Relaxed structures: P63/mmc SrAgP(0001) on P63/mmc MoSe2(0001)

4 cells of SrAgP(0001) on 7 of MoSe2(0001), with [1-210] along [5-4-10]; the film is strained by −0.4% and −0.4% in the plane and +0.3% along its normal. The learned potential PET-MAD placed the film on the substrate, for up to three pairs of terminations. DFT then relaxed up to 6 Å on each side of the interface, with the rest of the substrate held and the rest of the film rigid, and the same atoms of each slab alone.

The interface (24 Ag, 28 Mo, 24 P, 56 Se and 24 Sr atoms), relaxed in r2SCAN+rVV10:
156
Lattice="-1.655 8.5995 0 -6.6199 -5.733 0 0 0 64" pbc="T T F"
Se -6.615 -1.911 7.103
Se -3.305 -1.911 7.103
Se -4.96 0.955 7.103
Se -1.65 0.955 7.103
Se -6.615 3.822 7.103
Se -3.305 3.822 7.103
Se -1.65 6.688 7.103
Mo -6.617 -3.823 8.758
Mo -4.962 -0.956 8.758
Mo -1.652 -0.956 8.758
Mo -6.617 1.91 8.758
Mo -3.307 1.91 8.758
Mo -4.962 4.777 8.758
Mo -1.652 4.777 8.758
Se -6.617 -1.912 10.407
Se -3.307 -1.912 10.407
Se -4.962 0.954 10.407
Se -1.653 0.954 10.407
Se -6.617 3.821 10.407
Se -3.308 3.821 10.407
Se -1.653 6.687 10.407
Se -6.62 -3.822 13.691
Se -4.965 -0.955 13.691
Se -1.655 -0.956 13.691
Se -6.62 1.911 13.691
Se -3.31 1.911 13.691
Se -4.965 4.777 13.691
Se -1.655 4.777 13.691
Mo -6.62 -1.911 15.351
Mo -3.31 -1.911 15.351
Mo -4.965 0.956 15.351
Mo -1.655 0.955 15.351
Mo -6.62 3.822 15.351
Mo -3.31 3.822 15.351
Mo -1.655 6.689 15.351
Se -6.62 -3.822 17.01
Se -4.965 -0.955 17.01
Se -1.655 -0.956 17.01
Se -6.62 1.911 17.01
Se -3.31 1.911 17.01
Se -4.965 4.777 17.01
Se -1.655 4.777 17.01
Se -6.62 -1.911 20.255
Se -3.31 -1.911 20.255
Se -4.965 0.956 20.255
Se -1.655 0.955 20.255
Se -6.62 3.822 20.255
Se -3.31 3.822 20.255
Se -1.655 6.689 20.255
Mo -6.62 -3.822 21.914
Mo -4.965 -0.955 21.914
Mo -1.655 -0.956 21.914
Mo -6.62 1.911 21.914
Mo -3.31 1.911 21.914
Mo -4.965 4.777 21.914
Mo -1.655 4.777 21.914
Se -6.62 -1.911 23.573
Se -3.31 -1.911 23.573
Se -4.965 0.956 23.573
Se -1.655 0.955 23.573
Se -6.62 3.822 23.573
Se -3.31 3.822 23.573
Se -1.655 6.689 23.573
Se -6.603 -3.866 26.808
Se -4.936 -0.974 26.812
Se -1.644 -0.985 26.791
Se -6.597 1.891 26.803
Se -3.303 1.887 26.82
Se -4.941 4.75 26.826
Se -1.637 4.76 26.819
Mo -6.582 -1.944 28.451
Mo -3.277 -1.925 28.476
Mo -4.968 0.937 28.483
Mo -1.656 0.898 28.465
Mo -6.598 3.774 28.475
Mo -3.287 3.789 28.481
Mo -1.642 6.702 28.467
Se -6.635 -3.866 30.084
Se -4.945 -0.986 30.132
Se -3.295 1.863 30.133
Se -4.943 4.762 30.141
Se -1.594 4.779 30.087
Se -1.637 -0.983 30.152
Se -6.611 1.89 30.154
Sr -5.255 -3.202 32.744
Sr -2.925 3.849 32.712
Ag -7.883 2.766 34.324
Ag -3.739 1.307 34.373
P -1.209 1.931 34.48
P -5.363 3.359 34.532
Ag -7.014 -1.398 34.591
Ag -4.5 5.765 34.65
P -2.053 6.185 34.722
P -4.542 -0.989 34.794
Sr -5.382 -3.395 36.645
Sr -2.021 -0.439 36.575
Sr -6.183 0.99 36.571
Sr -2.883 3.769 36.642
P -7.018 -1.454 38.722
Ag -4.535 -0.977 38.722
P -3.708 1.412 38.722
Ag -1.226 1.89 38.722
P -7.845 2.845 38.722
Ag -5.363 3.323 38.722
P -4.535 5.712 38.722
Ag -2.053 6.19 38.722
Sr -5.363 -3.365 40.791
Sr -2.053 -0.499 40.791
Sr -6.19 0.934 40.791
Sr -2.88 3.801 40.791
Ag -7.018 -1.454 42.86
P -4.535 -0.977 42.86
Ag -3.708 1.412 42.86
P -1.226 1.89 42.86
Ag -7.845 2.845 42.86
P -5.363 3.323 42.86
Ag -4.535 5.712 42.86
P -2.053 6.19 42.86
Sr -5.363 -3.365 44.929
Sr -2.053 -0.499 44.929
Sr -6.19 0.934 44.929
Sr -2.88 3.801 44.929
P -7.018 -1.454 46.998
Ag -4.535 -0.977 46.998
P -3.708 1.412 46.998
Ag -1.226 1.89 46.998
P -7.845 2.845 46.998
Ag -5.363 3.323 46.998
P -4.535 5.712 46.998
Ag -2.053 6.19 46.998
Sr -5.363 -3.365 49.067
Sr -2.053 -0.499 49.067
Sr -6.19 0.934 49.067
Sr -2.88 3.801 49.067
Ag -7.018 -1.454 51.136
P -4.535 -0.977 51.136
Ag -3.708 1.412 51.136
P -1.226 1.89 51.136
Ag -7.845 2.845 51.136
P -5.363 3.323 51.136
Ag -4.535 5.712 51.136
P -2.053 6.19 51.136
Sr -5.381 -3.416 53.227
Sr -2.041 -0.46 53.17
Sr -6.178 0.973 53.17
Sr -2.899 3.75 53.227
P -7.009 -1.42 55.023
P -4.526 5.746 55.023
Ag -4.568 -1.066 55.179
Ag -2.085 6.101 55.179
P -3.71 1.41 55.41
P -7.847 2.844 55.41
Ag -1.181 2.016 55.479
Ag -5.318 3.45 55.479
Sr -2.095 -0.605 56.933
Sr -6.232 0.828 56.933

The strained slab of P63/mmc SrAgP(0001) alone (24 Ag, 24 P and 24 Sr atoms), relaxed in r2SCAN+rVV10:
72
Lattice="-1.655 8.5995 0 -6.6199 -5.733 0 0 0 38.4" pbc="T T F"
Sr -5.313 -3.264 7.179
Sr -2.831 3.902 7.179
Ag -3.734 1.296 8.662
P -1.205 1.907 8.695
Ag -7.872 2.729 8.662
P -5.343 3.34 8.695
Ag -6.974 -1.368 8.944
Ag -4.491 5.797 8.945
P -4.532 -1.008 9.044
P -2.05 6.158 9.043
Sr -2.023 -0.453 10.88
Sr -6.16 0.98 10.88
Sr -5.359 -3.396 10.956
Sr -2.876 3.77 10.956
P -7.004 -1.456 12.992
Ag -4.522 -0.978 12.992
P -3.694 1.41 12.992
Ag -1.212 1.888 12.992
P -7.832 2.844 12.992
Ag -5.349 3.321 12.992
P -4.522 5.71 12.992
Ag -2.039 6.188 12.992
Sr -5.349 -3.367 15.061
Sr -2.039 -0.501 15.061
Sr -6.177 0.933 15.061
Sr -2.867 3.799 15.061
Ag -7.004 -1.456 17.13
P -4.522 -0.978 17.13
Ag -3.694 1.41 17.13
P -1.212 1.888 17.13
Ag -7.832 2.844 17.13
P -5.349 3.321 17.13
Ag -4.522 5.71 17.13
P -2.039 6.188 17.13
Sr -5.349 -3.367 19.199
Sr -2.039 -0.501 19.199
Sr -6.177 0.933 19.199
Sr -2.867 3.799 19.199
P -7.004 -1.456 21.268
Ag -4.522 -0.978 21.268
P -3.694 1.41 21.268
Ag -1.212 1.888 21.268
P -7.832 2.844 21.268
Ag -5.349 3.321 21.268
P -4.522 5.71 21.268
Ag -2.039 6.188 21.268
Sr -5.349 -3.367 23.337
Sr -2.039 -0.501 23.337
Sr -6.177 0.933 23.337
Sr -2.867 3.799 23.337
Ag -7.004 -1.456 25.406
P -4.522 -0.978 25.406
Ag -3.694 1.41 25.406
P -1.212 1.888 25.406
Ag -7.832 2.844 25.406
P -5.349 3.321 25.406
Ag -4.522 5.71 25.406
P -2.039 6.188 25.406
Sr -2.027 -0.462 27.44
Sr -6.164 0.971 27.44
Sr -5.367 -3.418 27.497
Sr -2.885 3.748 27.497
P -6.995 -1.422 29.293
P -4.513 5.744 29.293
Ag -4.554 -1.067 29.45
Ag -2.072 6.099 29.45
P -3.696 1.409 29.68
Ag -1.167 2.014 29.75
P -7.834 2.842 29.68
Ag -5.304 3.448 29.75
Sr -2.081 -0.607 31.204
Sr -6.219 0.826 31.204

The interface (24 Ag, 28 Mo, 24 P, 56 Se and 24 Sr atoms), relaxed in r2SCAN+rVV10:
156
Lattice="-1.655 8.5995 0 -6.6199 -5.733 0 0 0 64" pbc="T T F"
Se -6.615 -1.911 6.564
Se -3.305 -1.911 6.564
Se -4.96 0.955 6.564
Se -1.65 0.955 6.564
Se -6.615 3.822 6.564
Se -3.305 3.822 6.564
Se -1.65 6.688 6.564
Mo -6.617 -3.823 8.219
Mo -4.962 -0.956 8.219
Mo -1.652 -0.956 8.219
Mo -6.617 1.91 8.219
Mo -3.307 1.91 8.219
Mo -4.962 4.777 8.219
Mo -1.652 4.777 8.219
Se -6.617 -1.912 9.867
Se -3.307 -1.912 9.867
Se -4.962 0.954 9.867
Se -1.653 0.954 9.867
Se -6.617 3.821 9.867
Se -3.308 3.821 9.867
Se -1.653 6.687 9.867
Se -6.62 -3.822 13.152
Se -4.965 -0.955 13.152
Se -1.655 -0.956 13.152
Se -6.62 1.911 13.152
Se -3.31 1.911 13.152
Se -4.965 4.777 13.152
Se -1.655 4.777 13.152
Mo -6.62 -1.911 14.812
Mo -3.31 -1.911 14.812
Mo -4.965 0.956 14.812
Mo -1.655 0.955 14.812
Mo -6.62 3.822 14.812
Mo -3.31 3.822 14.812
Mo -1.655 6.689 14.812
Se -6.62 -3.822 16.471
Se -4.965 -0.955 16.471
Se -1.655 -0.956 16.471
Se -6.62 1.911 16.471
Se -3.31 1.911 16.471
Se -4.965 4.777 16.471
Se -1.655 4.777 16.471
Se -6.62 -1.911 19.715
Se -3.31 -1.911 19.715
Se -4.965 0.956 19.715
Se -1.655 0.955 19.715
Se -6.62 3.822 19.715
Se -3.31 3.822 19.715
Se -1.655 6.689 19.715
Mo -6.62 -3.822 21.375
Mo -4.965 -0.955 21.375
Mo -1.655 -0.956 21.375
Mo -6.62 1.911 21.375
Mo -3.31 1.911 21.375
Mo -4.965 4.777 21.375
Mo -1.655 4.777 21.375
Se -6.62 -1.911 23.034
Se -3.31 -1.911 23.034
Se -4.965 0.956 23.034
Se -1.655 0.955 23.034
Se -6.62 3.822 23.034
Se -3.31 3.822 23.034
Se -1.655 6.689 23.034
Se -4.984 -0.966 26.249
Se -6.639 1.908 26.235
Se -3.322 1.906 26.247
Se -1.667 4.774 26.242
Se -6.639 -3.831 26.266
Se -1.679 -0.957 26.252
Se -4.987 4.777 26.251
Mo -6.639 -1.909 27.911
Mo -3.331 -1.915 27.911
Mo -4.989 0.948 27.891
Mo -1.677 0.943 27.918
Mo -6.629 3.805 27.91
Mo -3.327 3.827 27.895
Mo -1.672 6.683 27.896
Se -6.637 1.893 29.543
Se -3.343 1.924 29.541
Se -6.631 -3.831 29.57
Se -4.984 -0.953 29.572
Se -1.669 -0.97 29.572
Se -4.977 4.767 29.574
Se -1.676 4.777 29.569
Ag -0.335 0.864 32.093
Ag -4.469 2.271 32.156
P -2.638 0.833 32.922
P -6.783 2.316 32.902
Sr -5.117 0.411 34.497
Sr -2.616 7.579 34.489
Sr -1.867 3.079 34.564
Sr -5.992 4.539 34.554
Ag -5.967 -2.056 36.514
P -3.494 -1.612 36.535
P -7.63 -0.175 36.521
Ag -2.667 0.772 36.513
Ag -6.802 2.217 36.513
Ag -3.48 5.111 36.514
P -6.79 -4.436 36.639
P -4.306 2.73 36.634
Sr -5.145 0.315 38.637
Sr -1.835 3.181 38.637
Sr -5.972 4.615 38.637
Sr -2.662 7.481 38.637
Ag -6.8 -4.463 40.706
P -5.972 -2.074 40.706
Ag -3.49 -1.596 40.706
Ag -7.627 -0.163 40.706
P -2.662 0.793 40.706
P -6.8 2.226 40.706
Ag -4.317 2.704 40.706
P -3.49 5.092 40.706
Sr -5.145 0.315 42.775
Sr -1.835 3.181 42.775
Sr -5.972 4.615 42.775
Sr -2.662 7.481 42.775
P -6.8 -4.463 44.844
Ag -5.972 -2.074 44.844
P -3.49 -1.596 44.844
P -7.627 -0.163 44.844
Ag -2.662 0.793 44.844
Ag -6.8 2.226 44.844
P -4.317 2.704 44.844
Ag -3.49 5.092 44.844
Sr -5.145 0.315 46.913
Sr -1.835 3.181 46.913
Sr -5.972 4.615 46.913
Sr -2.662 7.481 46.913
Ag -6.8 -4.463 48.982
P -5.972 -2.074 48.982
Ag -3.49 -1.596 48.982
Ag -7.627 -0.163 48.982
P -2.662 0.793 48.982
P -6.8 2.226 48.982
Ag -4.317 2.704 48.982
P -3.49 5.092 48.982
Sr -5.145 0.315 51.051
Sr -1.835 3.181 51.051
Sr -5.972 4.615 51.051
Sr -2.662 7.481 51.051
P -3.485 -1.584 53.047
P -7.622 -0.151 53.047
P -6.806 -4.48 53.139
Ag -5.979 -2.1 53.094
P -4.323 2.686 53.139
Ag -3.496 5.067 53.094
Ag -2.657 0.808 53.179
Ag -6.795 2.242 53.179
Sr -5.179 0.213 55.115
Sr -2.696 7.379 55.115
Sr -1.797 3.288 55.206
Sr -5.935 4.721 55.206
P -5.954 -2.009 56.898
P -3.471 5.157 56.898
Ag -3.638 -2.014 57.529
Ag -1.155 5.152 57.529

The strained slab of P63/mmc SrAgP(0001) alone (24 Ag, 24 P and 24 Sr atoms), relaxed in r2SCAN+rVV10:
72
Lattice="-1.655 8.5995 0 -6.6199 -5.733 0 0 0 38.4" pbc="T T F"
Ag -0.332 0.881 6.533
Ag -4.469 2.314 6.533
P -2.646 0.89 7.154
P -6.783 2.325 7.154
Sr -5.115 0.449 8.823
Sr -2.632 7.615 8.823
Sr -1.884 3.087 8.893
Sr -6.021 4.521 8.894
Ag -5.976 -2.037 10.865
P -3.504 -1.591 10.861
P -7.642 -0.158 10.86
Ag -2.679 0.792 10.892
Ag -6.816 2.226 10.892
Ag -3.493 5.129 10.865
P -6.801 -4.42 10.997
P -4.319 2.746 10.997
Sr -5.154 0.336 12.987
Sr -1.844 3.202 12.987
Sr -5.981 4.635 12.987
Sr -2.672 7.502 12.987
Ag -6.809 -4.442 15.056
P -5.981 -2.053 15.056
Ag -3.499 -1.575 15.056
Ag -7.636 -0.142 15.056
P -2.672 0.813 15.056
P -6.809 2.247 15.056
Ag -4.327 2.724 15.056
P -3.499 5.113 15.056
Sr -5.154 0.336 17.125
Sr -1.844 3.202 17.125
Sr -5.981 4.635 17.125
Sr -2.672 7.502 17.125
P -6.809 -4.442 19.194
Ag -5.981 -2.053 19.194
P -3.499 -1.575 19.194
P -7.636 -0.142 19.194
Ag -2.672 0.813 19.194
Ag -6.809 2.247 19.194
P -4.327 2.724 19.194
Ag -3.499 5.113 19.194
Sr -5.154 0.336 21.263
Sr -1.844 3.202 21.263
Sr -5.981 4.635 21.263
Sr -2.672 7.502 21.263
Ag -6.809 -4.442 23.332
P -5.981 -2.053 23.332
Ag -3.499 -1.575 23.332
Ag -7.636 -0.142 23.332
P -2.672 0.813 23.332
P -6.809 2.247 23.332
Ag -4.327 2.724 23.332
P -3.499 5.113 23.332
Sr -5.154 0.336 25.401
Sr -1.844 3.202 25.401
Sr -5.981 4.635 25.401
Sr -2.672 7.502 25.401
Ag -5.988 -2.079 27.444
P -3.494 -1.563 27.397
P -7.631 -0.13 27.397
Ag -3.506 5.087 27.444
P -6.815 -4.46 27.489
Ag -2.666 0.829 27.529
Ag -6.804 2.262 27.529
P -4.333 2.707 27.489
Sr -5.188 0.234 29.465
Sr -2.706 7.4 29.465
Sr -1.806 3.309 29.557
Sr -5.944 4.742 29.557
P -5.963 -1.988 31.248
P -3.48 5.178 31.248
Ag -3.647 -1.994 31.88
Ag -1.165 5.173 31.88
